Relaxed structures from a DFT study of Sc in place of Ti at the head-to-tail 90° domain wall on (101) in tetragonal PbTiO3

They can include metastable forms and reference structures, such as a clean host or a free molecule. Learned potentials proposed many of the starting structures, and made any amorphous part.

The defect with the wall at one place (O156Pb52ScTi51, charge -1), relaxed in r2SCAN+rVV10:
260
Lattice="5.7218 7.7498 0 -5.7218 7.7498 0 3.3436 -0.0001 37.0891" pbc="T T T"
O -1.321 1.938 0.441
O -4.195 5.813 0.385
O -1.321 5.813 0.441
O 1.527 5.813 0.386
O -4.195 9.688 0.385
O -1.321 9.688 0.441
O 1.527 9.688 0.386
O -1.321 13.562 0.441
O 0.129 3.875 1.809
O 0.129 7.75 1.809
O 5.851 7.75 1.809
O 0.129 11.625 1.809
Ti -0.064 1.938 2.068
Ti -0.064 5.813 2.068
Ti -0.064 9.688 2.068
Ti -0.063 13.563 2.068
Pb 2.695 3.876 2.2
Pb -3.027 7.75 2.2
Pb 2.694 7.75 2.2
Pb 2.695 11.625 2.2
O 1.479 1.938 3.242
O 1.478 5.813 3.243
O 1.479 9.687 3.242
O 1.479 13.563 3.242
O -1.384 5.813 3.257
O 4.338 5.813 3.258
O -1.384 9.688 3.257
O 4.338 9.688 3.258
O 2.796 3.875 4.659
O -2.926 7.75 4.659
O 2.796 7.75 4.659
O 2.796 11.625 4.659
Ti -3.17 5.813 4.933
Ti 2.551 5.813 4.934
Ti -3.171 9.688 4.933
Ti 2.551 9.688 4.933
Pb -0.427 3.875 5.051
Pb -0.427 7.75 5.051
Pb 5.295 7.75 5.051
Pb -0.427 11.625 5.051
O 1.238 1.938 6.105
O -1.613 5.813 6.101
O 1.238 5.813 6.106
O 4.109 5.813 6.101
O -1.613 9.688 6.101
O 1.238 9.687 6.105
O 4.109 9.688 6.101
O 1.238 13.563 6.104
O -0.308 3.875 7.523
O -0.308 7.75 7.523
O 5.415 7.75 7.522
O -0.307 11.625 7.522
Ti -0.556 1.938 7.796
Ti -0.556 5.813 7.796
Ti -0.556 9.688 7.796
Ti -0.555 13.563 7.796
Pb 2.188 3.876 7.924
Pb 2.188 7.749 7.924
Pb -3.533 7.751 7.922
Pb 2.189 11.624 7.922
O 1.008 1.939 8.957
O -1.869 5.813 8.967
O 1.008 5.813 8.959
O 3.856 5.813 8.97
O -1.868 9.689 8.968
O 1.008 9.687 8.957
O 3.854 9.687 8.968
O 1.011 13.563 8.953
O 2.306 3.876 10.383
O 2.305 7.749 10.383
O -3.415 7.751 10.38
O 2.307 11.624 10.38
Ti 2.068 1.939 10.661
Ti 2.067 5.813 10.665
Ti 2.068 9.687 10.661
Ti 2.07 13.563 10.657
Pb -0.912 3.874 10.787
Pb 4.81 7.749 10.789
Pb -0.912 7.752 10.787
Pb -0.912 11.627 10.789
O 0.744 1.938 11.825
O -2.097 5.813 11.819
O 0.742 5.813 11.828
O 3.621 5.813 11.827
O -2.099 9.687 11.823
O 0.744 9.688 11.825
O 3.622 9.688 11.823
O 0.742 13.563 11.815
O -0.789 3.876 13.235
O -0.788 7.75 13.236
O 4.935 7.752 13.238
O -0.788 11.624 13.238
Ti -0.981 5.813 13.524
Ti 4.735 5.813 13.533
Ti -0.99 9.687 13.53
Ti 4.732 9.689 13.53
Pb 1.761 3.877 13.641
Pb -3.964 7.756 13.623
Pb 1.761 7.75 13.642
Pb 1.758 11.62 13.623
O 0.562 13.563 14.636
O 0.545 1.945 14.664
O -2.325 5.813 14.695
O 0.551 5.813 14.665
O 3.401 5.814 14.717
O -2.329 9.693 14.706
O 0.545 9.682 14.664
O 3.393 9.682 14.706
O 1.924 3.879 16.075
O 1.923 7.748 16.076
O -3.814 7.758 16.052
O 1.908 11.619 16.052
Ti 1.93 13.564 16.327
Ti 1.913 1.938 16.362
Ti 1.926 5.814 16.366
Ti 1.913 9.689 16.362
Pb -0.965 3.88 16.495
Pb -0.965 7.748 16.495
Pb 4.777 7.775 16.498
Pb -0.945 11.603 16.497
O 0.467 1.964 17.537
O -2.381 5.814 17.503
O 0.479 5.813 17.543
O 3.334 5.813 17.526
O -2.394 9.657 17.505
O 0.467 9.664 17.537
O 3.328 9.719 17.506
O 0.501 13.564 17.469
O -0.926 3.893 18.924
O -0.925 7.734 18.924
O 4.776 7.849 18.917
O -0.946 11.529 18.916
Ti -0.691 5.814 19.209
Sc 5.024 5.814 19.192
Ti -0.704 9.668 19.224
Ti 5.018 9.71 19.225
Pb 2.276 3.869 19.352
Pb -3.488 7.711 19.361
Pb 2.276 7.759 19.352
Pb 2.235 11.665 19.361
O 0.618 1.945 20.408
O -2.222 5.814 20.395
O 0.6 5.814 20.412
O 3.385 5.813 20.444
O -2.253 9.666 20.406
O 0.617 9.683 20.407
O 3.468 9.711 20.406
O 0.765 13.564 20.52
O 2.132 3.869 21.838
O -3.559 7.766 21.842
O 2.132 7.758 21.838
O 2.163 11.612 21.841
Ti 2.365 13.563 22.04
Ti 2.405 1.948 22.082
Ti 2.403 5.814 22.079
Ti 2.406 9.679 22.083
Pb -0.36 3.887 22.189
Pb -0.361 7.739 22.19
Pb 5.404 7.722 22.169
Pb -0.319 11.653 22.17
O 0.83 1.929 23.256
O -2.031 5.814 23.25
O 0.807 5.814 23.251
O 3.705 5.814 23.279
O -2.017 9.699 23.276
O 0.83 9.699 23.256
O 3.705 9.679 23.276
O 0.84 13.563 23.285
O -0.488 3.874 24.674
O 5.239 7.747 24.686
O -0.488 7.753 24.674
O -0.483 11.63 24.686
Ti -0.225 5.813 24.917
Ti 5.501 5.813 24.936
Ti -0.219 9.694 24.918
Ti 5.502 9.682 24.917
Pb 2.763 3.875 25.033
Pb -2.959 7.74 25.018
Pb 2.763 7.75 25.032
Pb 2.763 11.635 25.018
O 1.077 1.94 26.114
O -1.801 5.814 26.098
O 1.074 5.813 26.111
O 3.925 5.813 26.111
O -1.795 9.69 26.103
O 1.077 9.686 26.115
O 3.927 9.687 26.103
O 1.079 13.563 26.131
O 2.619 3.876 27.53
O -3.102 7.751 27.528
O 2.619 7.75 27.53
O 2.62 11.625 27.528
Ti 2.886 1.936 27.769
Ti 2.884 5.813 27.778
Ti 2.886 9.69 27.769
Ti 2.881 13.563 27.772
Pb 0.145 3.874 27.881
Pb 0.145 7.751 27.882
Pb 5.868 7.753 27.885
Pb 0.146 11.623 27.885
O 1.309 1.938 28.951
O -1.538 5.813 28.962
O 1.308 5.813 28.952
O 4.184 5.813 28.969
O -1.537 9.687 28.963
O 1.309 9.688 28.951
O 4.184 9.688 28.963
O 1.311 13.563 28.956
O 0.007 3.876 30.377
O 0.007 7.75 30.377
O 5.729 7.751 30.379
O 0.007 11.625 30.38
Ti 0.268 5.813 30.627
Ti 5.991 5.813 30.629
Ti 0.27 9.687 30.627
Ti 5.991 9.688 30.627
Pb 3.253 3.874 30.739
Pb -2.469 7.75 30.738
Pb 3.253 7.751 30.739
Pb 3.253 11.625 30.737
O 1.575 1.938 31.813
O -1.305 5.813 31.803
O 1.574 5.812 31.813
O 4.418 5.813 31.805
O -1.304 9.687 31.804
O 1.575 9.687 31.813
O 4.418 9.688 31.804
O 1.574 13.563 31.815
O 3.117 3.875 33.23
O -2.605 7.75 33.229
O 3.117 7.75 33.23
O 3.117 11.625 33.229
Ti 3.364 1.937 33.484
Ti 3.364 5.813 33.484
Ti 3.363 9.688 33.484
Ti 3.363 13.562 33.484
Pb 0.63 3.875 33.592
Pb 0.63 7.75 33.592
Pb 6.352 7.75 33.592
Pb 0.63 11.625 33.592
O 1.799 1.938 34.654
O -1.044 5.812 34.67
O 1.799 5.813 34.653
O 4.678 5.813 34.671
O -1.043 9.687 34.67
O 1.799 9.688 34.654
O 4.678 9.688 34.67
O 1.799 13.562 34.654
O 0.482 3.875 36.063
O 0.482 7.75 36.063
O 6.204 7.75 36.063
O 0.482 11.625 36.063
Ti 0.658 5.813 36.338
Ti 6.38 5.813 36.338
Ti 0.658 9.688 36.338
Ti 6.38 9.688 36.338
Pb 3.635 3.875 36.423
Pb -2.087 7.75 36.423
Pb 3.635 7.75 36.423
Pb 3.635 11.625 36.423

The defect with the wall at one place (O156Pb52ScTi51, charge -1), relaxed in r2SCAN+rVV10:
260
Lattice="5.7218 7.7498 0 -5.7218 7.7498 0 3.1135 -0.0001 37.0891" pbc="T T T"
O 1.316 1.938 0.384
O -1.531 5.813 0.438
O 1.316 5.813 0.384
O 4.191 5.813 0.438
O -1.531 9.687 0.438
O 1.316 9.688 0.384
O 4.191 9.688 0.438
O 1.316 13.562 0.383
O -0.08 3.875 1.805
O -0.08 7.75 1.805
O 5.642 7.75 1.805
O -0.08 11.625 1.805
Ti -0.274 1.938 2.062
Ti -0.274 5.813 2.062
Ti -0.274 9.688 2.062
Ti -0.274 13.562 2.062
Pb 2.484 3.875 2.192
Pb -3.238 7.75 2.192
Pb 2.483 7.75 2.192
Pb 2.484 11.625 2.192
O 1.27 1.938 3.237
O 1.27 5.813 3.237
O 1.27 9.687 3.237
O 1.27 13.562 3.237
O -1.593 5.812 3.253
O 4.129 5.813 3.253
O -1.593 9.688 3.253
O 4.129 9.688 3.253
O 2.589 3.875 4.653
O -3.133 7.75 4.653
O 2.589 7.75 4.653
O 2.589 11.625 4.653
Ti -3.378 5.813 4.925
Ti 2.343 5.813 4.925
Ti -3.378 9.688 4.925
Ti 2.343 9.687 4.925
Pb -0.635 3.875 5.041
Pb -0.635 7.75 5.041
Pb 5.087 7.75 5.041
Pb -0.635 11.625 5.041
O 1.032 1.938 6.099
O -1.82 5.812 6.094
O 1.032 5.812 6.099
O 3.903 5.813 6.093
O -1.819 9.687 6.093
O 1.032 9.687 6.099
O 3.903 9.688 6.093
O 1.031 13.563 6.098
O -0.512 3.875 7.515
O -0.512 7.75 7.515
O 5.21 7.75 7.514
O -0.511 11.625 7.514
Ti -0.761 1.938 7.786
Ti -0.762 5.813 7.786
Ti -0.761 9.688 7.786
Ti -0.76 13.562 7.785
Pb 1.982 3.876 7.913
Pb 1.982 7.749 7.913
Pb -3.739 7.751 7.912
Pb 1.983 11.624 7.912
O 0.805 13.563 8.947
O 0.803 1.939 8.95
O -2.073 5.813 8.959
O 0.802 5.813 8.952
O 3.651 5.813 8.959
O -2.073 9.688 8.959
O 0.803 9.686 8.95
O 3.649 9.687 8.959
O 2.104 3.876 10.374
O 2.104 7.749 10.374
O -3.617 7.751 10.372
O 2.104 11.624 10.372
Ti 1.862 13.563 10.647
Ti 1.86 1.939 10.65
Ti 1.859 5.813 10.654
Ti 1.86 9.686 10.65
Pb -1.118 3.875 10.778
Pb 4.604 7.749 10.777
Pb -1.118 7.75 10.778
Pb -1.118 11.627 10.777
O 0.543 1.94 11.818
O -2.301 5.813 11.812
O 0.543 5.813 11.822
O 3.42 5.813 11.813
O -2.301 9.687 11.811
O 0.543 9.686 11.818
O 3.421 9.689 11.811
O 0.541 13.563 11.809
O -0.998 3.877 13.234
O -0.998 7.749 13.234
O 4.727 7.752 13.232
O -0.995 11.624 13.232
Ti -1.224 5.813 13.516
Ti 4.498 5.813 13.518
Ti -1.225 9.687 13.515
Ti 4.497 9.689 13.515
Pb 1.516 3.877 13.646
Pb -4.208 7.758 13.629
Pb 1.516 7.75 13.646
Pb 1.514 11.619 13.63
O 0.338 13.563 14.648
O 0.324 1.943 14.674
O -2.552 5.813 14.682
O 0.326 5.813 14.678
O 3.176 5.813 14.691
O -2.549 9.695 14.684
O 0.324 9.682 14.674
O 3.173 9.68 14.684
O 1.66 3.876 16.088
O 1.66 7.75 16.088
O -4.071 7.757 16.063
O 1.65 11.62 16.063
Ti 1.512 13.564 16.344
Ti 1.481 1.936 16.386
Ti 1.491 5.814 16.386
Ti 1.481 9.691 16.386
Pb -1.486 7.753 16.49
Pb 4.237 7.777 16.488
Pb -1.484 11.601 16.488
Pb 4.236 11.625 16.49
O -2.719 5.813 17.5
O 2.99 5.813 17.51
O -2.738 9.661 17.499
O 2.984 9.716 17.5
O 0.168 13.564 17.517
O 0.123 1.96 17.574
O 0.137 5.813 17.581
O 0.123 9.666 17.574
O 4.365 3.777 18.931
O -1.333 7.734 18.935
O 4.365 7.851 18.931
O 4.388 11.643 18.935
Ti -1.139 5.814 19.213
Sc 4.582 5.814 19.18
Ti -1.151 9.669 19.232
Ti 4.571 9.709 19.232
Pb 1.819 3.871 19.369
Pb -3.949 7.71 19.374
Pb 1.818 7.757 19.37
Pb 1.772 11.668 19.374
O 3.034 1.917 20.416
O 0.163 5.814 20.424
O 0.182 9.682 20.42
O 3.034 9.711 20.416
O 5.904 9.695 20.42
O 3.066 13.564 20.403
O 2.951 5.813 20.451
O 0.334 13.564 20.52
O 1.689 3.869 21.842
O 1.69 7.758 21.842
O 7.441 7.765 21.846
O 1.719 11.612 21.846
Ti 1.918 13.564 22.047
Ti 1.958 1.947 22.087
Ti 1.959 5.814 22.081
Ti 1.958 9.681 22.087
Pb -0.807 3.89 22.187
Pb -0.807 7.738 22.187
Pb 4.954 7.726 22.17
Pb -0.768 11.652 22.17
O 3.258 1.949 23.281
O 0.364 5.814 23.258
O 3.26 5.814 23.285
O 6.118 5.814 23.29
O 0.385 9.699 23.263
O 3.258 9.678 23.281
O 6.107 9.678 23.263
O 3.246 13.564 23.256
O 4.791 3.88 24.69
O 4.791 7.747 24.691
O -0.936 7.754 24.681
O 4.786 11.623 24.681
Ti -0.672 5.814 24.919
Ti 5.053 5.813 24.939
Ti -0.667 9.694 24.921
Ti 5.055 9.683 24.921
Pb 2.316 3.876 25.035
Pb -3.406 7.741 25.022
Pb 2.316 7.751 25.035
Pb 2.315 11.636 25.022
O 3.478 1.941 26.107
O 0.625 5.813 26.117
O 3.477 5.813 26.115
O 6.351 5.813 26.136
O 0.628 9.687 26.12
O 3.478 9.686 26.107
O 6.35 9.69 26.12
O 3.473 13.563 26.102
O 2.171 3.876 27.535
O 2.171 7.75 27.535
O 7.895 7.751 27.533
O 2.173 11.625 27.534
Ti 2.44 1.937 27.772
Ti 2.438 5.813 27.781
Ti 2.44 9.69 27.772
Ti 2.435 13.563 27.775
Pb -0.302 3.875 27.883
Pb -0.302 7.751 27.883
Pb 5.421 7.753 27.886
Pb -0.3 11.623 27.886
O 3.738 1.938 28.967
O 0.862 5.813 28.956
O 3.738 5.813 28.973
O 6.586 5.813 28.959
O 0.863 9.688 28.955
O 3.738 9.688 28.967
O 6.585 9.688 28.955
O 3.738 13.563 28.965
O 5.285 3.875 30.384
O -0.438 7.75 30.382
O 5.285 7.751 30.384
O 5.284 11.626 30.381
Ti -0.174 5.813 30.629
Ti 5.548 5.813 30.631
Ti -0.173 9.687 30.629
Ti 5.549 9.689 30.629
Pb 2.81 3.875 30.739
Pb -2.912 7.75 30.737
Pb 2.81 7.751 30.739
Pb 2.81 11.625 30.737
O 3.975 1.938 31.806
O 1.131 5.813 31.816
O 3.975 5.813 31.808
O 6.853 5.813 31.818
O 1.132 9.687 31.816
O 3.975 9.688 31.806
O 6.854 9.689 31.816
O 3.974 13.563 31.805
O 2.675 3.875 33.232
O 2.675 7.75 33.232
O 8.397 7.75 33.231
O 2.675 11.625 33.231
Ti 2.922 1.938 33.484
Ti 2.923 5.813 33.484
Ti 2.922 9.688 33.484
Ti 2.922 13.563 33.483
Pb 0.189 3.875 33.589
Pb 0.188 7.75 33.589
Pb 5.91 7.75 33.589
Pb 0.188 11.625 33.589
O 4.238 1.938 34.671
O 1.357 5.813 34.653
O 4.238 5.813 34.672
O 7.079 5.813 34.654
O 1.357 9.688 34.653
O 4.237 9.688 34.671
O 7.079 9.688 34.653
O 4.237 13.562 34.67
O 5.763 3.875 36.062
O 0.041 7.75 36.062
O 5.763 7.75 36.063
O 5.763 11.625 36.062
Ti 0.216 5.813 36.335
Ti 5.938 5.813 36.335
Ti 0.216 9.688 36.335
Ti 5.938 9.687 36.335
Pb 3.193 3.875 36.418
Pb -2.529 7.75 36.418
Pb 3.192 7.75 36.418
Pb 3.192 11.625 36.418

The defect with the wall at one place (O156Pb52ScTi51, charge -1), relaxed in r2SCAN+rVV10:
260
Lattice="5.7218 7.7498 0 -5.7218 7.7498 0 2.8701 -0.0001 37.0891" pbc="T T T"
O 1.321 1.938 0.381
O -1.526 5.813 0.436
O 1.321 5.813 0.382
O 4.196 5.813 0.436
O -1.526 9.688 0.436
O 1.321 9.688 0.381
O 4.196 9.688 0.436
O 1.321 13.563 0.381
O -0.075 3.875 1.803
O -0.075 7.75 1.803
O 5.646 7.75 1.803
O -0.075 11.625 1.803
Ti -0.267 1.938 2.062
Ti -0.267 5.813 2.062
Ti -0.267 9.688 2.062
Ti -0.267 13.562 2.062
Pb 2.492 3.875 2.194
Pb -3.23 7.75 2.194
Pb 2.492 7.75 2.194
Pb 2.492 11.625 2.194
O 1.275 1.938 3.236
O 1.275 5.813 3.236
O 1.275 9.688 3.236
O 1.275 13.563 3.236
O -1.588 5.813 3.251
O 4.134 5.813 3.251
O -1.588 9.688 3.251
O 4.134 9.688 3.251
O 2.592 3.875 4.652
O -3.13 7.75 4.652
O 2.592 7.75 4.652
O 2.592 11.625 4.652
Ti -3.375 5.813 4.926
Ti 2.347 5.813 4.926
Ti -3.374 9.688 4.926
Ti 2.347 9.688 4.926
Pb -0.63 3.875 5.044
Pb -0.63 7.75 5.044
Pb 5.092 7.75 5.044
Pb -0.63 11.625 5.044
O 1.035 1.938 6.098
O -1.817 5.813 6.093
O 1.035 5.813 6.098
O 3.906 5.813 6.092
O -1.816 9.687 6.093
O 1.035 9.687 6.098
O 3.905 9.688 6.093
O 1.034 13.563 6.098
O -0.512 3.875 7.515
O -0.512 7.75 7.515
O 5.21 7.75 7.514
O -0.512 11.625 7.514
Ti -0.761 1.938 7.788
Ti -0.761 5.813 7.788
Ti -0.761 9.687 7.788
Ti -0.761 13.562 7.787
Pb 1.984 3.875 7.917
Pb 1.984 7.75 7.917
Pb -3.738 7.75 7.917
Pb 1.984 11.625 7.917
O 0.801 1.938 8.951
O -2.074 5.812 8.96
O 0.801 5.813 8.951
O 3.648 5.813 8.958
O -2.074 9.687 8.959
O 0.801 9.687 8.952
O 3.648 9.688 8.959
O 0.802 13.563 8.95
O 2.1 3.875 10.375
O -3.622 7.75 10.375
O 2.1 7.75 10.375
O 2.099 11.625 10.375
Ti 1.855 1.938 10.654
Ti 1.855 5.813 10.654
Ti 1.854 9.687 10.654
Ti 1.854 13.563 10.653
Pb -1.122 3.876 10.783
Pb -1.122 7.75 10.783
Pb 4.6 7.749 10.782
Pb -1.122 11.626 10.782
O 0.538 1.939 11.822
O -2.307 5.812 11.813
O 0.539 5.813 11.821
O 3.417 5.812 11.81
O -2.307 9.687 11.813
O 0.538 9.686 11.822
O 3.415 9.688 11.813
O 0.537 13.563 11.818
O -1.01 3.876 13.237
O -1.01 7.749 13.236
O 4.715 7.751 13.235
O -1.007 11.624 13.235
Ti -1.248 5.813 13.521
Ti 4.479 5.813 13.52
Ti -1.242 9.687 13.519
Ti 4.479 9.689 13.52
Pb -4.225 7.755 13.649
Pb 1.497 11.621 13.649
Pb 1.5 3.876 13.651
Pb 1.5 7.75 13.651
O 0.307 1.938 14.682
O -2.574 5.813 14.684
O 0.306 5.813 14.678
O 3.151 5.813 14.675
O -2.565 9.693 14.684
O 0.307 9.687 14.682
O 3.156 9.683 14.684
O 0.313 13.563 14.671
O 1.626 3.874 16.092
O -4.104 7.753 16.089
O 1.626 7.752 16.092
O 1.617 11.623 16.089
Ti 1.419 1.939 16.399
Ti 1.414 5.813 16.387
Ti 1.419 9.688 16.398
Ti 1.441 13.563 16.371
Pb -1.554 3.872 16.506
Pb -1.554 7.755 16.506
Pb 4.158 7.781 16.496
Pb -1.564 11.596 16.496
O -2.76 5.812 17.525
O 2.939 5.812 17.501
O -2.769 9.669 17.523
O 2.953 9.707 17.523
O 0.086 1.969 17.576
O 0.089 5.813 17.583
O 0.085 9.656 17.575
O 0.121 13.563 17.559
O -1.399 3.892 18.934
O -1.401 7.734 18.934
O 4.337 7.852 18.93
O -1.382 11.525 18.93
Ti -1.395 5.814 19.223
Sc 4.35 5.814 19.171
Ti -1.394 9.672 19.247
Ti 4.328 9.705 19.247
Pb 1.463 3.89 19.377
Pb 1.465 7.739 19.377
Pb 7.143 7.724 19.37
Pb 1.42 11.655 19.37
O 2.874 1.935 20.434
O 0.005 5.813 20.403
O 0.028 9.663 20.406
O 2.874 9.692 20.434
O 5.75 9.712 20.406
O 2.906 13.563 20.425
O 2.775 5.813 20.472
O 0.181 13.563 20.479
O 1.464 3.871 21.841
O 1.465 7.756 21.841
O 7.222 7.767 21.835
O 1.499 11.61 21.835
Ti 1.683 13.564 22.041
Ti 1.718 1.947 22.077
Ti 1.74 5.814 22.065
Ti 1.718 9.681 22.077
Pb -1.048 3.9 22.184
Pb -1.047 7.729 22.183
Pb 4.7 7.743 22.184
Pb -1.022 11.635 22.184
O 3.021 1.955 23.277
O 0.129 5.814 23.253
O 3.029 5.813 23.29
O 5.884 5.814 23.272
O 0.15 9.701 23.256
O 3.021 9.672 23.277
O 5.873 9.676 23.256
O 3.013 13.563 23.257
O 4.557 3.88 24.676
O 4.557 7.748 24.676
O -1.171 7.755 24.675
O 4.551 11.622 24.675
Ti -0.905 5.814 24.91
Ti 4.813 5.814 24.929
Ti -0.905 9.69 24.918
Ti 4.817 9.688 24.918
Pb 2.076 3.878 25.029
Pb -3.644 7.74 25.017
Pb 2.076 7.75 25.029
Pb 2.078 11.637 25.017
O 3.245 1.944 26.103
O 0.391 5.814 26.11
O 3.246 5.813 26.112
O 6.116 5.814 26.121
O 0.393 9.686 26.113
O 3.245 9.684 26.103
O 6.115 9.691 26.114
O 3.238 13.563 26.097
O 1.935 3.877 27.53
O 1.935 7.75 27.53
O 7.658 7.751 27.526
O 1.936 11.625 27.526
Ti 2.203 1.937 27.769
Ti 2.202 5.813 27.777
Ti 2.203 9.689 27.769
Ti 2.2 13.563 27.769
Pb -0.538 3.877 27.88
Pb -0.538 7.75 27.88
Pb 5.185 7.753 27.883
Pb -0.537 11.624 27.883
O 0.626 9.688 28.95
O 6.348 9.688 28.95
O 3.501 1.938 28.963
O 0.625 5.813 28.951
O 3.501 5.813 28.969
O 6.349 5.813 28.951
O 3.501 9.689 28.963
O 3.501 13.563 28.96
O 5.048 3.875 30.378
O -0.674 7.75 30.377
O 5.048 7.751 30.378
O 5.048 11.626 30.377
Ti -0.412 5.813 30.627
Ti 5.31 5.813 30.627
Ti -0.411 9.687 30.626
Ti 5.311 9.689 30.626
Pb 2.572 3.875 30.737
Pb -3.15 7.75 30.735
Pb 2.572 7.752 30.737
Pb 2.572 11.625 30.735
O 3.738 1.938 31.802
O 0.895 5.813 31.811
O 3.738 5.813 31.804
O 6.617 5.813 31.812
O 0.895 9.687 31.811
O 3.738 9.688 31.802
O 6.617 9.689 31.811
O 3.737 13.563 31.802
O 2.438 3.875 33.228
O 2.438 7.751 33.228
O 8.16 7.75 33.227
O 2.438 11.625 33.227
Ti 2.684 1.938 33.482
Ti 2.685 5.813 33.482
Ti 2.684 9.688 33.482
Ti 2.684 13.563 33.482
Pb -0.049 3.875 33.589
Pb -0.049 7.75 33.589
Pb 5.672 7.75 33.588
Pb -0.05 11.625 33.588
O 4 1.937 34.667
O 1.12 5.813 34.65
O 4 5.813 34.668
O 6.842 5.813 34.65
O 1.12 9.688 34.65
O 4 9.688 34.667
O 6.842 9.688 34.65
O 4 13.563 34.667
O 5.525 3.875 36.06
O -0.196 7.75 36.06
O 5.525 7.75 36.059
O 5.526 11.625 36.06
Ti -0.021 5.813 36.334
Ti 5.7 5.813 36.334
Ti -0.021 9.688 36.334
Ti 5.7 9.688 36.334
Pb 2.954 3.875 36.419
Pb -2.768 7.75 36.419
Pb 2.954 7.75 36.419
Pb 2.954 11.625 36.419
